Relaxed structures from a DFT study of interstitial C near the interface of SiO2 on 4H-SiC(1-100)

They can include metastable forms and reference structures, such as a clean host or a free molecule. Learned potentials proposed many of the starting structures, and made any amorphous part.

A periodic cell (C161H8O138Si224), relaxed in HSE06:
531
Lattice="12.3112 10.0772 0 -12.3112 10.0772 0 -0.1149 0.7693 25.09" pbc="T T T"
Si -4.684 5.168 0.196
Si 4.53 5.28 0.187
C -4.543 7.073 0.204
C 7.774 7.07 0.208
C -7.701 7.194 0.163
C 4.612 7.193 0.168
H -9.278 10.028 0.187
H 3.042 10.025 0.181
Si -4.678 15.242 0.205
Si 4.532 15.359 0.185
Si 1.481 5.292 0.327
C 1.495 7.182 0.253
Si 1.483 15.366 0.323
C 1.491 17.256 0.25
Si -1.562 5.143 0.369
C -1.566 7.035 0.38
Si -1.558 15.221 0.376
C -1.562 17.113 0.39
Si 3.027 2.785 1.133
C -3.159 4.54 1.143
Si -9.253 7.761 1.138
Si -6.143 7.771 1.061
Si 3.061 7.761 1.141
Si 6.172 7.77 1.062
Si -6.217 12.769 1.147
Si 6.101 12.77 1.149
Si 3.032 12.863 1.124
C -3.156 14.617 1.149
C -6.235 14.655 1.062
C 6.078 14.655 1.062
Si -0.016 2.645 1.172
Si -3.125 2.695 1.242
C -0.009 4.533 1.186
C 3.036 4.678 1.195
Si -3.097 7.756 1.208
Si -0.029 7.758 1.194
Si 9.218 7.756 1.215
C -9.269 9.629 1.21
C -0.076 9.637 1.204
C 3.047 9.629 1.205
C -6.145 9.655 1.171
C -3.121 9.652 1.192
C 6.173 9.654 1.173
C 9.194 9.651 1.199
Si -0.014 12.724 1.166
Si -3.126 12.772 1.238
C -0.005 14.61 1.188
C 3.039 14.755 1.192
Si -0.026 17.834 1.202
C -0.075 19.712 1.212
C 1.529 2.086 2.041
Si -7.72 10.28 2.031
Si 1.502 10.271 2.044
Si 4.597 10.28 2.027
C -7.762 12.178 2.012
C 1.533 12.163 2.031
C 4.554 12.179 2.008
C -1.567 2.079 2.084
Si -10.812 10.27 2.055
Si -4.649 10.267 2.097
Si -1.589 10.262 2.1
Si 7.666 10.267 2.104
Si 10.724 10.261 2.111
C -4.682 12.163 2.071
C -1.567 12.156 2.076
C 7.634 12.163 2.081
Si -6.201 5.218 2.881
Si -3.134 5.211 2.925
Si 6.107 5.218 2.881
C -6.164 7.117 2.859
C 3.053 7.138 2.926
C 6.15 7.117 2.86
Si -3.133 15.289 2.928
C 3.052 17.215 2.926
Si -0.031 5.199 2.956
Si 3.042 5.251 2.956
C -3.108 7.107 2.956
C -0.028 7.1 2.95
Si -0.027 15.277 2.958
Si 3.046 15.328 2.954
C -3.105 17.185 2.963
C -0.025 17.177 2.959
Si -1.572 2.703 3.843
Si 1.509 2.706 3.822
C -4.67 4.594 3.809
C -1.587 4.59 3.823
C 1.508 4.595 3.848
C 4.582 4.601 3.81
Si -4.652 7.734 3.816
Si -1.568 7.731 3.839
Si 1.511 7.747 3.826
Si 7.661 7.736 3.821
Si -7.71 7.752 3.788
Si 4.603 7.753 3.785
C -10.814 9.634 3.832
C -7.721 9.64 3.811
C -4.65 9.622 3.85
C 1.499 9.635 3.819
C 4.596 9.641 3.805
Si -7.746 12.787 3.801
Si -4.669 12.784 3.826
Si -1.573 12.781 3.833
Si 1.514 12.784 3.812
Si 4.571 12.788 3.798
Si 7.65 12.784 3.838
C -4.673 14.672 3.806
C -1.586 14.668 3.821
C 1.512 14.673 3.846
C 4.585 14.678 3.809
Si -1.566 17.809 3.848
Si 1.512 17.824 3.834
C -1.581 9.62 3.852
C 7.666 9.624 3.858
C 10.733 9.62 3.866
Si -0.035 0.184 4.731
C -0.033 2.081 4.716
Si -9.268 10.261 4.705
Si -6.194 10.264 4.711
Si -3.116 10.259 4.727
Si -0.036 10.262 4.71
Si 3.047 10.262 4.69
Si 6.12 10.265 4.712
Si 9.2 10.259 4.744
C -9.272 12.157 4.704
C -6.207 12.158 4.69
C -3.122 12.156 4.702
C -0.03 12.159 4.7
C 3.044 12.158 4.693
C 6.108 12.158 4.695
C 9.197 12.156 4.724
Si -4.659 5.225 5.591
Si -1.582 5.224 5.599
Si 1.497 5.226 5.619
Si 4.579 5.228 5.584
C -7.719 7.124 5.575
C -4.653 7.117 5.593
C -1.575 7.114 5.609
C 1.504 7.12 5.606
C 4.592 7.124 5.572
C 7.657 7.12 5.597
Si -4.665 15.306 5.587
Si -1.583 15.303 5.597
Si 1.501 15.304 5.618
Si 4.584 15.306 5.585
C -1.574 17.193 5.618
C 1.505 17.198 5.615
Si -0.044 2.705 6.488
Si 3.031 2.704 6.473
C -3.114 4.594 6.486
C -0.052 4.595 6.499
C 3.042 4.596 6.496
Si -6.187 7.745 6.477
Si -3.114 7.741 6.489
Si -0.041 7.742 6.494
Si 3.052 7.743 6.475
Si 6.121 7.747 6.478
C -9.273 9.631 6.484
C -6.19 9.632 6.482
C -3.113 9.629 6.493
C -0.042 9.631 6.477
C 3.042 9.631 6.462
C 6.121 9.634 6.484
C 9.203 9.633 6.513
Si -6.201 12.782 6.455
Si -3.123 12.785 6.467
Si -0.043 12.785 6.469
Si 3.038 12.785 6.461
Si 6.115 12.783 6.462
Si 9.202 12.782 6.497
C -6.204 14.671 6.465
C -3.12 14.675 6.475
C -0.051 14.674 6.493
C 3.048 14.675 6.492
C 6.113 14.67 6.469
Si -3.115 17.823 6.496
Si -0.04 17.819 6.507
Si 3.053 17.819 6.486
C -0.04 19.707 6.505
Si 1.498 10.265 7.338
Si 4.575 10.265 7.347
C -7.735 12.156 7.327
C -4.662 12.158 7.339
C -1.587 12.164 7.348
C 1.495 12.158 7.339
C 4.577 12.158 7.325
C -1.569 2.088 7.402
C 1.486 2.077 7.36
Si -10.814 10.26 7.38
Si -7.732 10.259 7.358
Si -4.65 10.264 7.366
Si -1.575 10.267 7.367
Si 7.658 10.266 7.377
Si 10.742 10.265 7.404
C 7.654 12.158 7.355
C -6.177 7.117 8.247
C 6.123 7.122 8.25
Si -6.207 15.307 8.232
Si 6.113 15.303 8.237
Si -3.112 5.228 8.265
Si -0.063 5.225 8.28
Si 3.039 5.224 8.28
C -3.11 7.119 8.266
C -0.05 7.118 8.276
C 3.049 7.118 8.26
Si -3.122 15.311 8.253
Si -0.062 15.302 8.274
Si 3.046 15.3 8.278
C -3.118 17.203 8.272
C -0.051 17.194 8.289
C 3.054 17.194 8.271
Si 1.474 2.694 9.128
C -4.664 4.596 9.099
C 1.474 4.585 9.147
Si -4.644 7.749 9.15
Si 1.501 7.745 9.128
Si 4.596 7.741 9.145
C -7.724 9.611 9.124
C -4.637 9.634 9.138
C -1.572 9.633 9.142
C 1.487 9.632 9.101
C 4.57 9.622 9.116
Si -7.734 12.786 9.078
Si -4.669 12.787 9.104
Si -1.602 12.796 9.117
Si 1.481 12.78 9.107
Si 4.576 12.788 9.08
Si 7.653 12.786 9.121
C -4.673 14.675 9.085
C 1.48 14.665 9.136
Si -1.568 2.714 9.191
C -1.594 4.61 9.218
C 4.591 4.604 9.169
Si -7.699 7.726 9.15
Si -1.589 7.748 9.174
Si 7.654 7.753 9.154
C -10.821 9.624 9.16
C 7.657 9.638 9.151
C 10.743 9.634 9.183
C -1.604 14.684 9.189
C 4.598 14.673 9.167
Si -1.593 17.819 9.189
Si 1.502 17.813 9.153
C -9.272 12.123 9.911
C -6.217 12.147 9.945
C 3.048 12.143 9.93
C 6.094 12.149 9.95
Si -9.26 10.223 10.01
Si -6.189 10.263 9.986
Si -3.095 10.276 10.028
Si -0.037 10.284 9.998
Si 3.023 10.257 9.963
Si 6.097 10.268 9.993
Si 9.199 10.274 10.047
C -3.137 12.158 9.986
C -0.076 12.174 9.98
C 9.186 12.158 10.018
C -0.025 2.094 10.115
Si -0.034 20.339 10.093
Si -4.67 5.237 10.846
Si -4.682 15.316 10.83
Si 1.465 5.233 10.912
C -7.657 7.097 10.941
C -4.63 7.137 10.934
C 1.501 7.119 10.899
C 7.649 7.139 10.936
C 4.612 7.154 10.945
Si 1.475 15.284 10.909
C 1.508 17.182 10.924
Si 4.619 5.24 10.98
Si -1.599 5.271 11.026
C -1.587 7.178 10.993
Si -1.603 15.309 11.005
Si 4.632 15.272 10.984
C -1.612 17.209 10.998
Si -9.288 12.778 11.607
C 3.014 4.593 11.738
Si 3.017 12.717 11.695
Si 6.068 12.75 11.697
Si -6.261 12.759 11.694
C -3.2 4.573 11.791
Si 3.029 7.738 11.78
Si -6.137 7.8 11.834
Si 0.005 7.789 11.794
Si 6.138 7.817 11.835
C -9.241 9.561 11.791
C -6.165 9.676 11.752
C -3.044 9.703 11.822
C 0.132 9.678 11.835
C 2.855 9.653 11.79
C 6.053 9.687 11.763
C 9.19 9.69 11.832
Si -0.076 12.741 11.787
Si -3.128 12.76 11.756
Si 9.204 12.765 11.788
C -6.124 14.635 11.838
C -3.209 14.638 11.761
C 3.005 14.613 11.753
Si -0.036 17.81 11.813
Si 3.093 17.76 11.774
Si -0.022 2.753 11.933
C -0.059 4.655 11.937
Si -3.13 7.832 11.865
C 6.201 14.622 11.852
C -0.043 14.652 11.902
Si -3.159 17.889 11.869
C -0.029 19.683 11.891
C 1.499 10.36 12.03
C 1.478 11.752 12.244
Si -7.718 10.281 12.641
Si -4.641 10.339 12.65
C -7.806 12.173 12.577
C -4.725 12.204 12.608
C 4.537 12.178 12.638
C 7.601 12.196 12.617
C 1.608 2.05 12.657
C -1.586 2.079 12.712
Si -10.747 10.217 12.689
Si 4.478 10.296 12.662
Si 7.602 10.333 12.658
C -1.606 12.16 12.663
Si -1.477 10.305 12.79
Si 10.744 10.281 12.79
O -3.631 4.946 13.145
O -3.627 15.023 13.114
O 3.217 6.947 13.221
O 3.228 16.978 13.222
O -0.048 7.129 13.293
O -0.052 17.104 13.294
Si 2.964 5.348 13.439
Si 2.992 15.379 13.441
O -5.916 7.508 13.464
O 6.367 7.517 13.461
O -3.336 7.575 13.492
Si -5.167 14.529 13.494
Si 7.142 14.519 13.524
O -3.359 17.646 13.5
Si 0.074 5.535 13.619
Si 0.088 15.506 13.601
H -1.66 2.464 13.738
H -1.6 12.597 13.667
O -5.001 12.918 13.849
O 2.125 2.52 13.936
O 7.313 12.903 13.852
H -7.675 9.835 14.047
H 4.534 9.783 14.041
Si -8.549 12.87 14.113
O 1.548 5.241 14.192
O -10.57 9.718 14.219
O -4.684 9.742 14.165
O 7.581 9.735 14.173
O 1.569 15.208 14.173
O 3.986 4.421 14.303
Si -4.64 8.117 14.326
Si 7.644 8.111 14.327
O -1.453 9.767 14.343
Si 4.085 12.896 14.277
O 4.094 14.545 14.284
O 10.818 9.812 14.36
Si 1.262 11.535 14.379
O 1.911 9.98 14.547
O 2.557 12.505 14.591
O -0.92 5.165 14.838
O -0.909 15.13 14.813
O -5.704 15.21 14.819
O 6.582 15.128 14.874
O -8.08 12.195 15.477
O 4.872 12.392 15.577
O 2.841 17.844 15.747
Si 1.794 19.092 15.669
O 2.88 7.785 15.801
O 7.675 7.847 15.921
O -4.637 7.862 15.92
Si 1.842 9.041 15.854
Si -1.088 9.399 15.89
Si -1.103 19.508 15.891
O 0.298 8.547 16.009
O 0.264 18.627 15.97
Si -0.893 4.737 16.4
Si -0.906 14.75 16.387
Si -6.134 15.246 16.372
Si 6.197 15.301 16.434
O -1.238 3.156 16.466
O 5.159 6.425 16.53
O -7.13 6.49 16.479
O -1.296 13.187 16.509
O -2.316 8.638 16.586
O -2.329 18.783 16.626
O -9.99 10.12 16.744
Si -8.266 7.566 16.831
O -0.845 10.682 16.823
O 11.54 10.743 16.751
Si 4.075 7.555 16.888
Si -8.048 12.937 16.914
Si 4.436 12.976 17.032
O -6.754 13.875 16.964
O 3.028 3.875 17.118
O 0.558 4.955 17.115
O -4.669 5.309 17.081
O -7.642 9.067 17.085
O 2.327 10.009 17.078
O 3.065 13.836 17.096
O 0.562 14.956 17.085
O -4.748 15.307 17.144
O -2.019 5.515 17.233
Si -3.771 8.368 17.233
Si 8.526 8.365 17.238
O 4.733 9.043 17.152
O -2.054 15.569 17.163
O 5.574 14.078 17.306
Si -0.571 2.065 17.456
Si -0.59 12.1 17.47
O 0.98 2.444 17.702
Si -8.682 10.179 17.711
O 0.976 12.457 17.654
Si 1.599 3.936 17.84
Si 1.622 13.936 17.798
Si 3.74 10.147 17.869
O -8.077 11.667 17.921
Si -3.424 5.567 18.024
O 7.796 9.641 17.976
O -4.482 9.659 17.963
O 4.329 11.652 17.964
Si -3.441 15.612 17.996
O 3.305 17.216 18.211
O 3.312 7.162 18.265
O -3.63 17.215 18.32
O -3.624 7.168 18.352
O -1.234 2.141 18.918
O -1.199 12.215 18.951
O -3.452 4.385 19.15
O -3.41 14.456 19.149
O -9.082 9.628 19.182
O 1.855 14.342 19.347
O 1.851 4.329 19.383
O 3.466 9.619 19.375
Si -8.941 8.051 19.549
Si -4.261 10.218 19.505
Si 8.023 10.207 19.513
Si 3.427 8.012 19.638
O -2.693 9.81 19.648
O 9.593 9.798 19.652
O -4.391 11.877 19.786
O 7.89 11.87 19.789
O -7.468 7.803 20.15
O 4.873 7.631 20.228
Si -3.72 13.338 20.315
Si 8.555 13.34 20.312
O -0.583 8.186 20.361
O -0.587 18.262 20.35
Si -1.016 2.178 20.521
O 2.116 7.665 20.485
O -5.273 9.33 20.471
O 7.012 9.315 20.476
Si -0.989 12.25 20.55
O 2.113 17.737 20.455
Si -1.613 9.391 20.767
Si 1.252 14.416 20.845
Si -1.621 19.463 20.758
Si 1.23 4.35 20.872
O 0.205 3.109 21.007
O 0.438 5.762 21.041
O 0.234 13.177 21.037
O 0.455 15.83 20.996
O -2.396 2.814 21.069
Si 0.646 7.37 21.074
Si -6.183 8.091 21.076
Si 6.153 8.054 21.111
O -0.756 10.736 21.083
O 11.537 10.742 21.054
O -2.37 12.89 21.089
Si 0.647 17.44 21.052
O -5.369 6.695 21.259
O 7.016 6.697 21.297
O -4.487 14.263 21.445
O 7.787 14.267 21.44
O 2.467 14.246 21.939
O 2.443 4.149 21.958
O -2.609 8.968 21.959
O 9.712 8.956 21.962
Si -4.509 5.654 22.172
Si -4.457 15.714 22.196
O -3.068 6.426 22.365
O -3.016 16.482 22.401
O -6.816 8.371 22.531
O 0.641 7.898 22.588
O 5.517 8.366 22.558
O 0.648 17.96 22.571
Si -2.927 7.889 23.082
O -9.375 8.976 23.138
O 2.945 8.974 23.139
Si -2.901 17.959 23.094
Si 2.744 4.511 23.506
Si 2.751 14.594 23.494
Si -7.836 8.938 23.624
Si 4.482 8.938 23.633
O -4.995 5.472 23.722
Si 1.414 8.795 23.663
O -11.556 10.291 23.7
O 0.767 10.302 23.704
O -4.968 15.53 23.735
Si 1.405 18.862 23.656
O 4.091 5.421 23.77
O -7.349 10.502 23.757
O 4.965 10.503 23.762
O 4.096 15.505 23.766
O 1.458 5.421 23.92
O -4.3 8.238 23.922
O 8.033 8.229 23.928
O -1.821 10.946 23.912
O 10.49 10.944 23.915
O -4.668 10.98 23.879
O 7.649 10.973 23.882
O 1.462 15.495 23.915
H -1.627 5.497 24.049
O -1.657 8.112 24.067
H -1.616 15.571 24.058
O -1.634 18.199 24.079
Si -0.332 1.03 24.584
O 2.857 3.265 24.579
Si -0.331 11.112 24.579
Si -6.142 11.198 24.57
Si 6.175 11.198 24.573
Si -3.245 11.285 24.618
Si 9.069 11.282 24.625
O 2.866 13.347 24.568
O -0.094 2.646 24.786
O -0.094 12.728 24.779
O -6.357 12.805 24.76
O 5.967 12.805 24.762
O -3.233 12.904 24.828
O 9.079 12.901 24.834
